Relaxed surfaces of MnSiCo2 (Fm-3m)

Miller indices refer to the conventional cell with roughly a = 5.6 Å. A slab's termination, or an adsorbate's site, needn't be the most stable one. Unless it was free, the lattice is the bulk crystal's, which may come from another functional.

A (110) slab (12 Co, 6 Mn and 6 Si atoms, net moment 32.4 μB), relaxed in r2SCAN:
24
Lattice="3.9485 0 0 0 5.584 0 0 0 24.1513" pbc="T T F"
Mn 0 0 7.066
Co 1.974 1.473 7.142
Co 1.974 4.111 7.142
Si 0 2.792 7.233
Si 1.974 0 9.065
Co 0 1.379 9.125
Mn 1.974 2.792 9.129
Co 0 4.205 9.125
Mn 0 0 11.101
Co 1.974 1.389 11.086
Si 0 2.792 11.085
Co 1.974 4.195 11.086
Mn 1.974 2.792 13.05
Si 1.974 0 13.066
Co 0 1.403 13.065
Co 0 4.181 13.065
Mn 0 0 15.022
Co 1.974 1.413 15.026
Co 1.974 4.171 15.026
Si 0 2.792 15.086
Si 1.974 0 16.918
Co 0 1.319 17.009
Co 0 4.265 17.009
Mn 1.974 2.792 17.086

A (331) slab (32 Co, 16 Mn and 16 Si atoms, net moment 88.6 μB), relaxed in r2SCAN:
64
Lattice="3.9485 0 0 0 17.2112 0 0 0 24.5285" pbc="T T F"
Mn 0 0.204 7.161
Co 1.974 15.843 7.492
Co 0 7.169 7.591
Si 1.974 5.816 7.892
Si 0 14.565 7.862
Co 1.974 13.253 8.043
Mn 1.974 3.088 8.244
Co 0 4.579 8.151
Mn 0 11.77 8.313
Co 1.974 10.331 8.714
Co 0 1.844 8.862
Si 1.974 0.511 9.051
Si 0 9.044 9.114
Co 1.974 7.714 9.292
Co 0 16.361 9.395
Mn 1.974 14.976 9.702
Mn 0 6.327 9.772
Co 0 13.591 9.999
Co 1.974 4.944 10.062
Si 1.974 12.219 10.246
Si 0 3.632 10.362
Co 0 10.885 10.625
Co 1.974 2.277 10.673
Mn 0 0.92 11.025
Mn 1.974 9.509 10.951
Co 0 8.157 11.328
Co 1.974 16.779 11.298
Si 1.974 6.776 11.628
Si 0 15.397 11.618
Co 1.974 14.033 11.914
Co 0 5.424 11.999
Mn 0 12.69 12.228
Mn 1.974 4.068 12.3
Co 1.974 11.335 12.53
Co 0 2.725 12.615
Si 1.974 1.361 12.91
Si 0 9.983 12.9
Co 1.974 8.601 13.2
Co 0 17.191 13.231
Mn 1.974 15.838 13.503
Mn 0 7.249 13.577
Co 1.974 5.874 13.904
Co 0 14.481 13.856
Si 1.974 13.126 14.166
Si 0 4.54 14.283
Co 1.974 3.167 14.529
Co 0 11.814 14.467
Mn 0 1.782 14.826
Mn 1.974 10.431 14.757
Co 1.974 0.397 15.134
Co 0 9.044 15.237
Si 1.974 7.714 15.415
Si 0 16.248 15.478
Co 1.974 14.914 15.666
Co 0 6.427 15.814
Mn 1.974 4.988 16.216
Mn 0 13.67 16.285
Co 1.974 12.179 16.378
Co 0 3.506 16.485
Si 0 10.942 16.637
Si 1.974 2.193 16.666
Co 1.974 9.589 16.938
Co 0 0.915 17.036
Mn 1.974 16.555 17.367

A (111) slab (8 Co, 4 Mn and 4 Si atoms, net moment 20.8 μB), relaxed in r2SCAN with the first 6 atoms held:
16
Lattice="3.9485 0 0 -1.9743 3.4195 0 0 0 26.3698" pbc="T T F"
Co 1.974 1.14 11.17
Si 0 0 11.976
Co 0 2.28 12.782
Mn 1.974 1.14 13.588
Co 0 0 14.394
Si 0 2.28 15.2
Mn 0 0 7.06
Co 0 2.28 8.074
Si 1.974 1.14 8.683
Co 0 0 9.559
Mn 0 2.28 10.389
Co 1.974 1.14 15.999
Mn 0 0 16.806
Co 0 2.28 17.744
Si 1.974 1.14 18.373
Co 0 0 19.153

A (100) slab (8 Co, 4 Mn and 4 Si atoms, net moment 23.6 μB), relaxed in r2SCAN with the first 8 atoms held:
16
Lattice="3.9485 0 0 0 3.9485 0 0 0 24.0521" pbc="T T F"
Co 1.974 0 9.932
Co 0 1.974 9.932
Mn 0 0 11.328
Si 1.974 1.974 11.328
Co 1.974 0 12.724
Co 0 1.974 12.724
Si 0 0 14.12
Mn 1.974 1.974 14.12
Co 1.974 0 7.006
Co 0 1.974 7.006
Si 0 0 8.547
Mn 1.974 1.974 8.525
Co 1.974 0 15.556
Co 0 1.974 15.556
Si 1.974 1.974 16.765
Mn 0 0 17.08
